Relaxed structures: Fm-3m NiSi2(111) on I-42d SiO2(101)

7 cells of NiSi2(111) on 4 of SiO2(101), with [12-3] along [010]; the film is strained by +0.9% and −2.8% in the plane and +0.9% along its normal. The learned potential PET-MAD placed the film on the substrate, for up to three pairs of terminations. DFT then relaxed up to 6 Å on each side of the interface, with the rest of the substrate held and the rest of the film rigid, and the same atoms of each slab alone.

The interface (28 Ni, 80 O and 96 Si atoms), relaxed in r2SCAN+rVV10:
204
Lattice="-9.7713 0 0 -4.8856 -8.7825 0 0 0 46.08" pbc="T T F"
O -11.681 -6.268 6.846
O -6.796 -6.268 6.846
Si -12.254 -6.561 8.239
Si -7.369 -6.561 8.239
O -13.494 -7.641 8.416
O -8.608 -7.641 8.416
O -11.11 -3.245 8.448
O -6.225 -3.245 8.448
Si -10.04 -2.191 8.901
Si -5.154 -2.191 8.901
O -5.521 -0.689 8.936
O -0.635 -0.689 8.936
O -8.03 -5.207 9.024
O -3.144 -5.207 9.024
O -8.594 -2.635 9.273
O -3.708 -2.635 9.273
Si -9.822 -7.939 9.395
Si -4.936 -7.939 9.395
O -11.121 -7.025 9.385
O -6.236 -7.025 9.385
Si -7.444 -3.815 9.413
Si -2.558 -3.815 9.413
O -14.155 -8.125 10.906
O -9.269 -8.125 10.906
O -11.702 -3.647 10.893
O -6.816 -3.647 10.893
Si -9.771 -8.154 12.44
Si -4.886 -8.154 12.44
Si -7.329 -3.762 12.44
Si -2.443 -3.762 12.44
O -8.55 -4.814 12.509
O -3.664 -4.814 12.509
O -6.107 -0.422 12.509
O -1.221 -0.422 12.509
O -10.299 -6.716 12.948
O -5.413 -6.716 12.948
O -7.856 -2.325 12.948
O -2.97 -2.325 12.948
O -13.435 -8.618 13.386
O -8.55 -8.618 13.386
O -10.993 -4.227 13.386
O -6.107 -4.227 13.386
Si -9.771 -5.279 13.455
Si -4.886 -5.279 13.455
Si -7.329 -0.887 13.455
Si -2.443 -0.887 13.455
O -9.244 -5.357 14.977
O -4.359 -5.357 14.977
O -6.801 -0.966 14.977
O -1.916 -0.966 14.977
Si -9.771 -5.436 16.5
Si -4.886 -5.436 16.5
Si -7.328 -1.044 16.5
Si -2.443 -1.044 16.5
O -10.993 -6.487 16.569
O -6.107 -6.487 16.569
O -8.55 -2.096 16.569
O -3.664 -2.096 16.569
O -12.741 -8.389 17.008
O -7.856 -8.389 17.008
O -10.299 -3.998 17.008
O -5.413 -3.998 17.008
O -8.55 -5.901 17.446
O -3.664 -5.901 17.446
O -6.107 -1.509 17.446
O -1.221 -1.509 17.446
Si -12.214 -6.952 17.515
Si -7.329 -6.952 17.515
Si -9.771 -2.561 17.515
Si -4.886 -2.561 17.515
O -11.687 -7.03 19.037
O -6.801 -7.03 19.037
O -9.244 -2.639 19.037
O -4.359 -2.639 19.037
O -13.435 -8.16 20.629
O -8.55 -8.16 20.629
Si -12.214 -7.109 20.56
Si -7.329 -7.109 20.56
O -10.993 -3.769 20.629
O -6.107 -3.769 20.629
Si -9.771 -2.718 20.56
Si -4.886 -2.718 20.56
O -12.741 -5.672 21.067
O -7.856 -5.672 21.067
O -10.298 -1.28 21.067
O -5.413 -1.28 21.067
Si -4.886 -8.634 21.548
O -10.986 -7.578 21.509
O -6.1 -7.575 21.499
O -8.558 -3.184 21.492
O -3.654 -3.17 21.493
Si -9.762 -8.634 21.621
Si -7.325 -4.211 21.571
Si -2.45 -4.237 21.589
O -9.183 -0.079 23.014
O -11.827 -4.382 23.145
O -6.696 -4.033 23.05
O -9.277 -8.735 23.17
O -8.822 -4.493 24.364
Si -14.586 -8.701 24.52
O -5.631 -7.294 24.544
Si -7.322 -3.885 24.535
Si -12.274 -4.531 24.694
Si -9.314 -8.56 24.794
O -3.868 -5.364 24.892
O -0.813 -1.196 24.967
O -9.123 -7.001 25.16
O -7.386 -2.394 25.154
O -2.679 -3.066 25.333
O -13.246 -8.661 25.409
Si -5.258 -5.989 25.435
O -6.383 -4.837 25.45
O -5.807 -0.343 25.404
Si -9.492 -5.47 25.467
O -11.095 -5.328 25.461
O -3.228 -0.548 25.545
Si -2.088 -1.656 25.88
Si -7.227 -0.939 25.907
O -8.836 -4.93 26.835
O -5.175 -6.62 26.91
Si -1.51 -1.945 28.221
Si -7.684 -0.828 28.258
Si -5.607 -7.005 28.43
Si -8.497 -4.612 28.398
Si -9.125 -8.273 28.485
Si -11.936 -5.753 28.482
Si -4.955 -3.293 28.462
Ni -11.254 -7.851 29.191
Ni -10.589 -4.05 29.23
Ni -7.079 -2.917 29.2
Ni -3.608 -1.58 29.211
Ni -9.82 -0.328 29.174
Ni -7.732 -6.654 29.264
Ni -4.233 -5.305 29.32
Si -9.184 -2.393 29.811
Si -7.055 -8.739 29.886
Si -13.36 -7.424 29.894
Si -9.873 -6.156 29.914
Si -6.378 -4.949 29.911
Si -2.894 -3.605 29.949
Si -5.737 -1.171 29.879
Si -9.85 -0.336 31.439
Si -11.262 -7.857 31.466
Si -7.763 -6.608 31.503
Si -4.276 -5.338 31.538
Si -10.566 -4.068 31.48
Si -7.081 -2.852 31.461
Si -3.58 -1.578 31.482
Ni -7.077 -8.688 32.303
Ni -13.366 -7.427 32.301
Ni -9.884 -6.162 32.295
Ni -6.393 -4.915 32.316
Ni -2.899 -3.643 32.33
Ni -9.175 -2.4 32.297
Ni -5.699 -1.15 32.28
Si -9.201 -8.245 33.047
Si -5.708 -6.995 33.056
Si -11.991 -5.73 33.059
Si -8.506 -4.471 33.051
Si -5.022 -3.216 33.057
Si -1.512 -1.965 33.061
Si -7.807 -0.715 33.053
Si -7.098 -8.664 34.616
Si -13.38 -7.409 34.616
Si -9.89 -6.155 34.616
Si -6.401 -4.9 34.616
Si -2.911 -3.645 34.616
Si -9.192 -2.391 34.616
Si -5.702 -1.136 34.616
Ni -9.213 -8.231 35.388
Ni -5.723 -6.976 35.388
Ni -12.004 -5.722 35.388
Ni -8.514 -4.467 35.388
Ni -5.025 -3.213 35.388
Ni -1.535 -1.958 35.388
Ni -7.817 -0.703 35.388
Si -11.323 -7.799 36.202
Si -7.833 -6.545 36.202
Si -4.343 -5.29 36.202
Si -10.625 -4.035 36.202
Si -7.135 -2.781 36.202
Si -3.645 -1.526 36.202
Si -0.155 -0.272 36.202
Si -9.202 -8.239 37.752
Si -5.712 -6.984 37.752
Si -11.994 -5.73 37.752
Si -8.504 -4.475 37.752
Si -5.014 -3.22 37.752
Si -1.525 -1.966 37.752
Si -7.806 -0.711 37.752
Ni -11.318 -7.806 38.493
Ni -7.828 -6.551 38.493
Ni -4.338 -5.296 38.493
Ni -10.62 -4.042 38.493
Ni -7.13 -2.787 38.493
Ni -3.64 -1.533 38.493
Ni -9.922 -0.278 38.493
Si -7.146 -8.626 39.268
Si -13.428 -7.371 39.268
Si -9.938 -6.117 39.268
Si -6.449 -4.862 39.268
Si -2.959 -3.607 39.268
Si -9.24 -2.353 39.268
Si -5.75 -1.098 39.268

The strained slab of Fm-3m NiSi2(111) alone (28 Ni and 56 Si atoms), relaxed in r2SCAN+rVV10:
84
Lattice="-9.7713 0 0 -4.8856 -8.7825 0 0 0 24" pbc="T T F"
Si -9.124 -8.313 6.637
Si -5.634 -7.058 6.637
Si -11.915 -5.803 6.637
Si -8.426 -4.549 6.637
Si -4.936 -3.294 6.637
Si -1.446 -2.04 6.637
Si -7.728 -0.785 6.637
Ni -11.233 -7.886 7.357
Ni -7.743 -6.631 7.357
Ni -4.253 -5.376 7.357
Ni -10.535 -4.122 7.357
Ni -7.045 -2.867 7.357
Ni -3.555 -1.613 7.357
Ni -9.837 -0.358 7.357
Si -7.065 -8.71 8.079
Si -13.346 -7.455 8.079
Si -9.857 -6.201 8.079
Si -6.367 -4.946 8.079
Si -2.877 -3.692 8.079
Si -9.159 -2.437 8.079
Si -5.669 -1.182 8.079
Si -11.234 -7.878 9.641
Si -7.744 -6.623 9.641
Si -4.254 -5.369 9.641
Si -10.536 -4.114 9.641
Si -7.046 -2.859 9.641
Si -3.556 -1.605 9.641
Si -9.838 -0.35 9.641
Ni -7.063 -8.698 10.438
Ni -13.345 -7.444 10.438
Ni -9.855 -6.189 10.438
Ni -6.365 -4.934 10.438
Ni -2.876 -3.68 10.438
Ni -9.157 -2.425 10.438
Ni -5.667 -1.17 10.438
Si -9.178 -8.265 11.229
Si -5.688 -7.01 11.229
Si -11.97 -5.756 11.229
Si -8.48 -4.501 11.229
Si -4.99 -3.246 11.229
Si -1.5 -1.992 11.229
Si -7.782 -0.737 11.229
Si -7.074 -8.687 12.77
Si -13.355 -7.432 12.77
Si -9.865 -6.178 12.77
Si -6.376 -4.923 12.77
Si -2.886 -3.668 12.77
Si -9.168 -2.414 12.77
Si -5.678 -1.159 12.77
Ni -9.188 -8.254 13.541
Ni -5.698 -7 13.541
Ni -11.979 -5.745 13.541
Ni -8.49 -4.49 13.541
Ni -5 -3.236 13.541
Ni -1.51 -1.981 13.541
Ni -7.792 -0.726 13.541
Si -11.298 -7.822 14.355
Si -7.808 -6.568 14.355
Si -4.318 -5.313 14.355
Si -10.6 -4.058 14.355
Si -7.11 -2.804 14.355
Si -3.62 -1.549 14.355
Si -9.902 -0.294 14.355
Si -9.177 -8.262 15.905
Si -5.688 -7.007 15.905
Si -11.969 -5.753 15.905
Si -8.479 -4.498 15.905
Si -4.99 -3.243 15.905
Si -1.5 -1.989 15.905
Si -7.781 -0.734 15.905
Ni -11.293 -7.829 16.646
Ni -7.803 -6.574 16.646
Ni -4.313 -5.319 16.646
Ni -10.595 -4.065 16.646
Ni -7.105 -2.81 16.646
Ni -3.615 -1.556 16.646
Ni -9.897 -0.301 16.646
Si -7.122 -8.649 17.421
Si -13.403 -7.394 17.421
Si -9.913 -6.139 17.421
Si -6.424 -4.885 17.421
Si -2.934 -3.63 17.421
Si -9.216 -2.376 17.421
Si -5.726 -1.121 17.421

The interface (28 Ni, 80 O and 96 Si atoms), relaxed in r2SCAN+rVV10:
204
Lattice="-9.7713 0 0 -4.8856 -8.7825 0 0 0 48" pbc="T T F"
O -11.187 -6.924 7.383
O -6.301 -6.924 7.383
O -13.123 -8.435 8.696
O -8.237 -8.435 8.696
Si -11.746 -7.492 8.678
Si -6.86 -7.492 8.678
O -10.792 -8.552 9.575
O -5.907 -8.552 9.575
Si -9.273 -0.116 9.767
Si -4.388 -0.116 9.767
O -12.079 -6.423 9.939
O -7.193 -6.423 9.939
O -9.215 -1.656 10.28
O -4.329 -1.656 10.28
O -13.736 -7.893 11.374
O -8.851 -7.893 11.374
Si -12.434 -6.691 11.446
Si -7.548 -6.691 11.446
O -11.158 -3.329 11.456
O -6.272 -3.329 11.456
Si -9.934 -2.278 11.609
Si -5.048 -2.278 11.609
O -7.99 -5.33 12.178
O -3.104 -5.33 12.178
O -11.269 -7.283 12.398
O -6.383 -7.283 12.398
O -5.637 -0.977 12.391
O -0.752 -0.977 12.391
Si -7.429 -3.827 12.497
Si -2.543 -3.827 12.497
O -8.734 -2.9 12.468
O -3.848 -2.9 12.468
Si -10.018 -8.256 12.582
Si -5.133 -8.256 12.582
O -14.13 -8.075 13.977
O -9.244 -8.075 13.977
O -11.687 -3.684 13.977
O -6.801 -3.684 13.977
Si -9.771 -8.154 15.5
Si -4.886 -8.154 15.5
Si -7.329 -3.762 15.5
Si -2.443 -3.762 15.5
O -8.55 -4.814 15.569
O -3.664 -4.814 15.569
O -6.107 -0.422 15.569
O -1.221 -0.422 15.569
O -10.299 -6.716 16.007
O -5.413 -6.716 16.007
O -7.856 -2.325 16.007
O -2.97 -2.325 16.007
O -13.435 -8.618 16.445
O -8.55 -8.618 16.445
O -10.993 -4.227 16.445
O -6.107 -4.227 16.445
Si -9.771 -5.279 16.515
Si -4.886 -5.279 16.515
Si -7.329 -0.887 16.515
Si -2.443 -0.887 16.515
O -9.244 -5.357 18.037
O -4.359 -5.357 18.037
O -6.801 -0.966 18.037
O -1.916 -0.966 18.037
O -10.993 -6.487 19.629
O -6.107 -6.487 19.629
Si -9.771 -5.436 19.559
Si -4.886 -5.436 19.559
O -8.55 -2.096 19.629
O -3.664 -2.096 19.629
Si -7.328 -1.044 19.559
Si -2.443 -1.044 19.559
O -12.741 -8.389 20.067
O -7.856 -8.389 20.067
O -10.299 -3.998 20.067
O -5.413 -3.998 20.067
O -8.55 -5.901 20.505
O -3.664 -5.901 20.505
O -6.107 -1.509 20.505
O -1.221 -1.509 20.505
Si -12.214 -6.952 20.575
Si -7.329 -6.952 20.575
Si -9.771 -2.561 20.575
Si -4.886 -2.561 20.575
O -11.687 -7.03 22.097
O -6.801 -7.03 22.097
O -9.244 -2.639 22.097
O -4.359 -2.639 22.097
O -13.645 -7.932 23.415
Si -7.441 -7.121 23.604
Si -12.301 -7.048 23.58
Si -9.546 -2.73 23.68
Si -4.771 -2.726 23.654
O -8.757 -8.045 23.794
O -5.83 -3.918 23.893
O -10.714 -3.829 23.852
O -12.642 -5.558 24.11
O -7.799 -5.643 24.132
O -5.424 -1.335 24.127
O -10.077 -1.31 24.213
Si -4.901 -8.544 24.499
O -6.285 -7.749 24.507
O -8.245 -3.128 24.541
O -3.416 -3.015 24.484
O -11.239 -7.697 24.595
Si -9.949 -8.658 24.723
Si -12.06 -4.155 24.658
Si -7.149 -4.299 24.753
O -13.995 -8.296 25.932
O -6.731 -4.502 26.304
O -11.686 -4.145 26.256
O -4.75 -0.044 26.292
O -3.724 -5.803 26.858
Si -4.473 -7.238 27.114
O -6.047 -6.896 27.228
Si -2.775 -4.683 27.513
Si -6.906 -5.529 27.579
O -8.52 -5.77 27.704
Si -4.65 -0.111 27.916
O -3.027 -0.166 28.179
O -13.455 -7.931 28.318
O -10.215 -7.49 28.556
Si -9.307 -6.178 29.132
Si -9.12 -2.736 29.749
Si -5.531 -1.536 29.678
Si -2.299 -0.217 29.695
Si -6.274 -5.222 29.799
Si -2.837 -4.063 29.757
Si -13.353 -7.795 29.941
Ni -10.417 -4.539 30.415
Ni -6.985 -3.137 30.546
Ni -11.171 -8.231 30.556
Ni -7.726 -6.916 30.645
Ni -9.913 -0.72 30.579
Ni -4.207 -5.699 30.673
Ni -3.473 -2.023 30.651
Si -11.807 -6.141 31.244
Si -7.703 -1.097 31.169
Si -9.054 -8.676 31.314
Si -5.632 -7.389 31.273
Si -8.329 -4.832 31.289
Si -4.896 -3.633 31.312
Si -11.142 -2.48 31.28
Si -11.13 -8.184 32.811
Si -10.457 -4.472 32.768
Si -6.972 -3.168 32.831
Si -9.792 -0.692 32.832
Si -7.679 -6.951 32.877
Si -4.174 -5.708 32.893
Si -3.466 -1.966 32.875
Ni -7.647 -1.084 33.596
Ni -9.043 -8.665 33.678
Ni -5.558 -7.4 33.68
Ni -11.822 -6.133 33.661
Ni -8.354 -4.851 33.656
Ni -4.877 -3.63 33.691
Ni -1.352 -2.409 33.671
Si -13.209 -7.82 34.409
Si -9.717 -6.569 34.42
Si -6.245 -5.324 34.419
Si -2.744 -4.074 34.421
Si -9.012 -2.788 34.419
Si -5.551 -1.55 34.421
Si -2.039 -0.32 34.417
Si -9.031 -8.66 35.976
Si -5.541 -7.406 35.976
Si -11.822 -6.151 35.976
Si -8.333 -4.896 35.976
Si -4.843 -3.642 35.976
Si -1.353 -2.387 35.976
Si -7.635 -1.133 35.976
Ni -13.198 -7.838 36.747
Ni -9.709 -6.584 36.747
Ni -6.219 -5.329 36.747
Ni -2.729 -4.075 36.747
Ni -9.011 -2.82 36.747
Ni -5.521 -1.565 36.747
Ni -2.031 -0.311 36.747
Si -11.088 -8.27 37.561
Si -7.598 -7.016 37.561
Si -4.109 -5.761 37.561
Si -10.39 -4.506 37.561
Si -6.9 -3.252 37.561
Si -3.411 -1.997 37.561
Si -9.692 -0.743 37.561
Si -13.209 -7.831 39.112
Si -9.719 -6.576 39.112
Si -6.229 -5.321 39.112
Si -2.739 -4.067 39.112
Si -9.021 -2.812 39.112
Si -5.531 -1.558 39.112
Si -2.041 -0.303 39.112
Ni -11.093 -8.264 39.853
Ni -7.603 -7.009 39.853
Ni -4.114 -5.755 39.853
Ni -10.395 -4.5 39.853
Ni -6.905 -3.245 39.853
Ni -3.416 -1.991 39.853
Ni -9.697 -0.736 39.853
Si -8.983 -8.699 40.627
Si -5.493 -7.444 40.627
Si -11.775 -6.189 40.627
Si -8.285 -4.935 40.627
Si -4.795 -3.68 40.627
Si -11.077 -2.425 40.627
Si -7.587 -1.171 40.627
